Relaxed structures: Bi4STe5

In Bi4STe5, one Bi atom in 12 (site 4 of 4) was replaced by Ge, Cd or Sn. All runs used one cell of 30 atoms, in which the atoms and the lattice relaxed.

Bi4STe5 (P1), relaxed in rVV10:
30
Lattice="0.9087 -4.4206 -7.5893 10.3863 2.2031 -0.0499 -0.8991 -8.8425 7.5911" pbc="T T T"
Te 9.154 -2.223 -5.272
Bi 4.723 -4.42 -4.499
Bi 10.663 -4.433 -3.694
Bi 10.66 -0.012 -3.694
Te 6.281 -6.633 -2.981
Te 6.278 -2.212 -2.981
Te 2.288 -8.845 -2.269
Te 2.285 -4.424 -2.269
S 9.082 -8.847 -1.426
S 9.079 -4.426 -1.426
S 9.076 -0.005 -1.427
Bi 4.142 -11.065 -0.707
Bi 4.139 -6.644 -0.707
Bi 4.136 -2.223 -0.708
Bi 10.308 -11.043 -0.067
Bi 10.305 -6.622 -0.068
Bi 10.302 -2.201 -0.069
Te 5.794 -8.85 0.699
Te 5.791 -4.429 0.698
Te 5.788 -0.008 0.698
Te 1.753 -11.052 1.57
Te 1.75 -6.631 1.569
Te 1.746 -2.21 1.569
Te 8.252 -6.644 2.318
Te 8.248 -2.223 2.318
Bi 3.821 -8.842 3.091
Bi 3.818 -4.421 3.091
Bi 9.758 -4.433 3.896
Te 5.376 -6.634 4.609
Te 1.383 -8.846 5.321

Bi4STe5 (P1), relaxed in r2SCAN+D3(BJ):
30
Lattice="0.8899 -4.3292 -7.4372 10.5067 2.1575 -0.0087 -0.8811 -8.6552 7.4364" pbc="T T T"
Te 9.331 -2.174 -5.116
Bi 4.689 -4.332 -4.408
Bi 10.832 -4.338 -3.586
Bi 10.829 -0.009 -3.585
Te 6.226 -6.496 -2.928
Te 6.223 -2.167 -2.928
Te 2.303 -8.658 -2.205
Te 2.301 -4.33 -2.204
S 9.298 -8.66 -1.351
S 9.295 -4.332 -1.35
S 9.292 -0.004 -1.35
Bi 4.142 -10.83 -0.688
Bi 4.139 -6.502 -0.688
Bi 4.136 -2.174 -0.688
Bi 10.482 -10.816 -0.017
Bi 10.479 -6.488 -0.017
Bi 10.476 -2.16 -0.017
Te 5.762 -8.662 0.708
Te 5.759 -4.334 0.708
Te 5.756 -0.006 0.709
Te 1.79 -10.819 1.543
Te 1.787 -6.491 1.543
Te 1.784 -2.162 1.543
Te 8.447 -6.501 2.32
Te 8.444 -2.172 2.321
Bi 3.805 -8.659 3.028
Bi 3.803 -4.331 3.028
Bi 9.945 -4.337 3.851
Te 5.339 -6.495 4.509
Te 1.416 -8.657 5.232

Bi4STe5 (P1), relaxed in HSE06+D3(BJ):
30
Lattice="0.8703 -4.2569 -7.3124 10.0175 2.1364 -0.0483 -0.8781 -8.5243 7.3175" pbc="T T T"
Te 8.778 -2.12 -5.078
Bi 4.558 -4.259 -4.341
Bi 10.281 -4.251 -3.568
Bi 10.284 0.009 -3.57
Te 6.081 -6.389 -2.868
Te 6.083 -2.129 -2.87
Te 2.189 -8.517 -2.174
Te 2.192 -4.257 -2.176
S 8.708 -8.511 -1.374
S 8.71 -4.25 -1.376
S 8.713 0.01 -1.377
Bi 3.998 -10.651 -0.678
Bi 4.001 -6.391 -0.68
Bi 4.003 -2.131 -0.682
Bi 9.903 -6.382 -0.066
Bi 9.906 -2.122 -0.068
Te 5.625 -8.52 0.681
Te 5.627 -4.26 0.679
Te 5.63 0 0.677
Te 1.675 -10.65 1.518
Te 1.677 -6.389 1.516
Te 1.68 -2.129 1.514
Te 7.902 -6.384 2.238
Te 7.905 -2.123 2.236
Bi 3.682 -8.523 2.975
Bi 3.685 -4.263 2.973
Bi 9.409 -4.255 3.746
Te 5.208 -6.393 4.446
Te 1.317 -8.521 5.14
Bi 9.03 -6.385 7.248

Ge substituting for Bi (site 4 of 4) in Bi4STe5 (P1), 1 in 12, relaxed in rVV10:
30
Lattice="0.9023 -4.375 -7.5378 10.286 2.1714 -0.0476 -0.8712 -8.7972 7.569" pbc="T T T"
Te 8.998 -2.271 -5.211
Bi 4.642 -4.393 -4.473
Bi 10.703 -4.385 -3.695
Bi 10.499 -0.032 -3.66
Te 6.267 -6.568 -2.955
Te 6.189 -2.203 -2.882
Te 2.297 -8.78 -2.22
Te 2.279 -4.308 -2.193
S 8.963 -8.819 -1.392
S 8.984 -4.439 -1.412
S 8.908 -0.034 -1.418
Bi 4.147 -11.02 -0.672
Bi 4.147 -6.537 -0.686
Ge 4.288 -2.192 -0.719
Bi 10.189 -6.589 -0.068
Bi 10.172 -2.254 -0.055
Te 5.748 -4.26 0.643
Te 5.774 -8.778 0.734
Te 5.711 -0.105 0.657
Te 1.748 -2.202 1.512
Te 1.746 -10.995 1.592
Te 1.74 -6.595 1.574
Te 8.133 -6.607 2.322
Te 8.177 -2.24 2.359
Bi 3.803 -4.356 3.043
Bi 3.802 -8.802 3.121
Bi 9.713 -4.468 3.932
Te 5.359 -6.577 4.584
Te 1.382 -8.86 5.359
Bi 9.296 -6.643 7.495

Ge substituting for Bi (site 4 of 4) in Bi4STe5 (P1), 1 in 12, relaxed in r2SCAN+D3(BJ):
30
Lattice="0.8889 -4.2873 -7.388 10.323 2.1081 -0.0126 -0.835 -8.6084 7.4142" pbc="T T T"
Te 9.082 -2.248 -5.068
Bi 4.592 -4.303 -4.38
Bi 0.451 -6.424 -3.58
Bi 10.574 -0.063 -3.552
Te 6.203 -6.428 -2.903
Te 6.135 -2.154 -2.821
Te 2.313 -8.599 -2.166
Te 2.287 -4.234 -2.145
S 9.095 -8.659 -1.325
S 9.104 -4.376 -1.334
S 9.029 -0.058 -1.347
Bi 4.143 -10.795 -0.661
Bi 4.132 -6.404 -0.674
Ge 4.325 -2.146 -0.692
Bi 10.276 -6.474 -0.022
Bi 10.255 -2.232 -0.004
Te 5.717 -4.167 0.643
Te 5.738 -8.596 0.734
Te 5.678 -0.106 0.657
Te 1.774 -6.459 1.548
Te 1.766 -2.156 1.495
Te 1.79 -10.766 1.562
Te 8.247 -6.499 2.316
Te 8.281 -2.218 2.344
Bi 3.777 -4.257 2.981
Bi 3.789 -8.616 3.061
Bi 9.806 -4.399 3.882
Te 5.318 -6.428 4.482
Te 1.409 -8.667 5.254
Bi 9.413 -6.522 7.388

Cd substituting for Bi (site 4 of 4) in Bi4STe5 (P1), 1 in 12, relaxed in rVV10:
30
Lattice="0.9171 -4.4152 -7.567 10.2052 2.1989 -0.082 -0.9 -8.8572 7.5846" pbc="T T T"
Te 8.916 -2.247 -5.236
Bi 4.683 -4.406 -4.534
Bi 10.544 -4.404 -3.712
Bi 10.458 -0.021 -3.707
Te 6.233 -6.63 -2.995
Te 6.155 -2.214 -2.98
Te 2.256 -8.84 -2.251
Te 2.306 -4.353 -2.206
S 8.884 -4.451 -1.462
S 8.854 -0.013 -1.462
S 8.885 -8.868 -1.448
Bi 4.131 -11.088 -0.693
Bi 4.127 -6.622 -0.702
Cd 4.074 -2.199 -0.696
Bi 10.08 -11.082 -0.081
Bi 10.117 -6.626 -0.12
Bi 10.109 -2.23 -0.112
Te 5.677 -0.061 0.645
Te 5.751 -8.848 0.694
Te 5.685 -4.348 0.655
Te 1.714 -2.218 1.513
Te 1.713 -11.065 1.571
Te 1.703 -6.636 1.554
Te 8.064 -6.646 2.291
Te 8.086 -2.25 2.321
Bi 3.77 -4.413 3.049
Bi 3.783 -8.873 3.08
Bi 9.598 -4.491 3.9
Te 5.314 -6.634 4.578
Te 1.383 -8.938 5.4

Cd substituting for Bi (site 4 of 4) in Bi4STe5 (P1), 1 in 12, relaxed in r2SCAN+D3(BJ):
30
Lattice="0.9078 -4.3155 -7.4115 10.2765 2.1373 -0.0521 -0.8747 -8.6579 7.4311" pbc="T T T"
Te 9.093 -2.195 -5.138
Bi 4.659 -4.285 -4.423
Bi 10.641 -4.328 -3.614
Bi 10.584 -0.039 -3.607
Te 6.192 -6.473 -2.933
Te 6.075 -2.158 -2.891
Te 2.257 -8.651 -2.188
Te 2.287 -4.286 -2.154
S 9.043 -8.69 -1.392
S 9.031 -4.38 -1.417
S 9.016 -0.035 -1.403
Bi 4.14 -10.837 -0.666
Bi 4.123 -6.467 -0.681
Cd 4.095 -2.139 -0.674
Bi 10.23 -6.492 -0.09
Bi 10.243 -2.188 -0.071
Bi 10.211 2.117 -0.055
Te 5.729 -8.638 0.705
Te 5.639 -4.262 0.679
Te 5.638 -0.024 0.677
Te 1.764 -10.816 1.539
Te 1.738 -6.489 1.524
Te 1.761 -2.187 1.468
Te 8.197 -6.549 2.294
Te 8.193 -2.216 2.296
Bi 3.772 -8.673 3.042
Bi 3.758 -4.322 2.998
Bi 9.695 -4.4 3.834
Te 5.296 -6.49 4.498
Te 1.434 -8.721 5.279

Cd substituting for Bi (site 4 of 4) in Bi4STe5 (P1), 1 in 12, relaxed in HSE06+D3(BJ):
30
Lattice="0.8801 -4.2188 -7.2848 9.958 2.1183 -0.069 -0.8824 -8.4783 7.3084" pbc="T T T"
Te 8.712 -2.109 -5.087
Bi 4.566 -4.197 -4.337
Bi 10.25 -4.205 -3.574
Bi 10.229 0.001 -3.585
Te 6.097 -6.329 -2.86
Te 5.979 -2.108 -2.807
Te 2.172 -8.453 -2.149
Te 2.222 -4.185 -2.118
S 8.636 -8.47 -1.395
S 8.635 -4.235 -1.417
S 8.629 0 -1.415
Bi 4.021 -10.596 -0.656
Bi 4.027 -6.32 -0.667
Cd 3.946 -2.112 -0.66
Bi 9.836 -6.343 -0.1
Bi 9.86 -2.113 -0.096
Te 5.549 -0.043 0.642
Te 5.632 -8.46 0.7
Te 5.548 -4.17 0.671
Te 1.665 -10.581 1.517
Te 1.66 -6.349 1.51
Te 1.698 -2.127 1.453
Te 7.834 -6.366 2.231
Te 7.832 -2.115 2.21
Bi 3.671 -8.493 2.999
Bi 3.68 -4.235 2.955
Bi 9.355 -4.253 3.736
Te 5.21 -6.355 4.443
Te 1.342 -8.513 5.169
Bi 8.958 -6.388 7.22

Sn substituting for Bi (site 4 of 4) in Bi4STe5 (P1), 1 in 12, relaxed in rVV10:
30
Lattice="0.9122 -4.4083 -7.5734 10.2947 2.195 -0.0644 -0.8943 -8.8447 7.592" pbc="T T T"
Te 9.029 -2.257 -5.262
Bi 4.693 -4.409 -4.492
Bi 10.639 -4.423 -3.716
Bi 10.534 -0.016 -3.689
Te 6.259 -6.618 -2.972
Te 6.24 -2.202 -2.967
Te 2.278 -8.838 -2.255
Te 2.276 -4.372 -2.238
S 8.985 -8.86 -1.425
S 8.998 -4.438 -1.447
S 8.945 -0.006 -1.442
Bi 4.139 -11.067 -0.683
Bi 4.134 -6.615 -0.697
Sn 4.145 -2.213 -0.717
Bi 10.202 -6.629 -0.083
Bi 10.189 -2.238 -0.073
Te 5.77 -8.835 0.706
Te 5.757 -4.398 0.685
Te 5.751 -0.023 0.69
Te 1.74 -2.21 1.533
Te 1.735 -11.049 1.584
Te 1.727 -6.626 1.572
Te 8.148 -6.641 2.309
Te 8.158 -2.223 2.316
Bi 3.799 -8.852 3.1
Bi 3.802 -4.416 3.078
Bi 9.685 -4.452 3.902
Te 5.345 -6.629 4.606
Te 1.357 -8.861 5.328
Bi 9.295 -6.664 7.502

Sn substituting for Bi (site 4 of 4) in Bi4STe5 (P1), 1 in 12, relaxed in r2SCAN+D3(BJ):
30
Lattice="0.8974 -4.3162 -7.4198 10.3538 2.1424 -0.0319 -0.8729 -8.6494 7.4327" pbc="T T T"
Te 9.125 -2.221 -5.12
Bi 4.661 -4.317 -4.401
Bi 10.731 -4.33 -3.615
Bi 10.625 -0.027 -3.592
Te 6.199 -6.476 -2.914
Te 6.164 -2.153 -2.884
Te 2.29 -8.646 -2.198
Te 2.293 -4.271 -2.178
S 9.136 -8.68 -1.364
S 9.152 -4.349 -1.384
S 9.087 -0.014 -1.377
Bi 4.128 -10.828 -0.672
Bi 4.123 -6.472 -0.68
Sn 4.104 -2.164 -0.699
Bi 10.316 -6.498 -0.041
Bi 10.304 -2.194 -0.033
Te 5.734 -8.645 0.713
Te 5.702 -4.278 0.677
Te 5.701 -0.046 0.676
Te 1.758 -6.483 1.542
Te 1.78 -2.162 1.5
Te 1.768 -10.811 1.553
Te 8.276 -6.497 2.291
Te 8.295 -2.178 2.307
Bi 3.782 -8.661 3.041
Bi 3.78 -4.316 3.014
Bi 9.804 -4.362 3.844
Te 5.304 -6.478 4.504
Te 1.387 -8.678 5.237
Bi 9.414 -6.525 7.387

Sn substituting for Bi (site 4 of 4) in Bi4STe5 (P1), 1 in 12, relaxed in HSE06+D3(BJ):
30
Lattice="0.8845 -4.2511 -7.2929 9.9891 2.1236 -0.0651 -0.8842 -8.4908 7.2862" pbc="T T T"
Te 8.722 -2.15 -5.079
Bi 4.56 -4.249 -4.336
Bi 10.317 -4.234 -3.597
Bi 10.233 -0.001 -3.579
Te 6.096 -6.373 -2.864
Te 6.051 -2.13 -2.828
Te 2.2 -8.495 -2.178
Te 2.212 -4.202 -2.158
S 8.679 -8.502 -1.402
S 8.702 -4.242 -1.415
S 8.654 0.004 -1.402
Bi 4.009 -10.636 -0.684
Bi 4.016 -6.358 -0.687
Sn 3.988 -2.121 -0.695
Bi 9.873 -6.367 -0.1
Bi 9.873 -2.131 -0.091
Te 5.602 -4.202 0.645
Te 5.628 -8.498 0.672
Te 5.601 -0.044 0.652
Te 1.665 -10.619 1.505
Te 1.67 -6.371 1.505
Te 1.703 -2.12 1.471
Te 7.856 -6.344 2.184
Te 7.89 -2.118 2.217
Bi 3.679 -4.237 2.947
Bi 3.675 -8.505 2.966
Bi 9.401 -4.258 3.72
Te 5.2 -6.364 4.422
Te 1.317 -8.536 5.136
Bi 8.969 -6.374 7.203
